Relaxed point defects in Si3Co2Mn (Cmmm)

Each is one defect in a periodic cell, named by the atoms that it adds and removes. Nearby atoms may have rearranged, and its site needn't be the most stable one. Unless it was free, the lattice is the bulk crystal's, which may come from another functional.

One interstitial H atom (Co14HMn7Si21, net moment 9 μB), relaxed in r2SCAN with the lattice free:
43
Lattice="-7.7267 -0.0087 2.7784 -17.3916 -5.9027 11.1153 -17.3797 5.8602 11.1161" pbc="T T T"
Si -7.694 -0.031 2.79
Mn -9.638 -0.044 4.148
Si -9.628 -1.963 5.548
Si -11.57 -0.038 5.547
Si -9.631 1.904 5.543
Co -11.558 -2.027 6.933
Mn -13.486 -0.051 6.943
Co -11.556 1.959 6.937
Si -13.487 -1.967 8.328
Si -15.424 -0.046 8.32
Si -13.484 1.868 8.337
Co -17.351 -3.919 9.707
Co -15.419 -2.021 9.731
Mn -17.372 -0.032 9.7
Co -15.422 1.976 9.696
Co -17.356 3.854 9.719
Si -19.281 -3.987 11.108
Si -17.355 -1.977 11.093
Si -19.276 -0.044 11.106
Si -19.256 3.882 11.134
Co -21.224 -3.921 12.504
Mn -21.212 -0.047 12.502
Co -21.215 3.846 12.475
Si -23.172 0.041 13.779
Si -23.164 -4.02 13.879
Si -25.079 1.884 13.884
Si -23.142 3.903 13.882
Co -25.109 -3.974 15.282
Co -27.001 -2.039 15.261
Mn -25.039 -0.066 15.269
Co -26.998 1.923 15.278
Co -25.068 3.831 15.287
Si -28.916 -2 16.641
Si -26.998 -0.055 16.643
Si -28.935 1.891 16.653
H -30.25 -0.794 18.048
Mn -28.908 -0.031 18.049
Co -30.926 -2.183 18.054
Co -30.863 1.932 18.052
Si -32.816 -1.986 19.44
Si -32.805 1.875 19.442
Si -30.904 0.021 19.54
Mn -32.837 -0.055 20.84
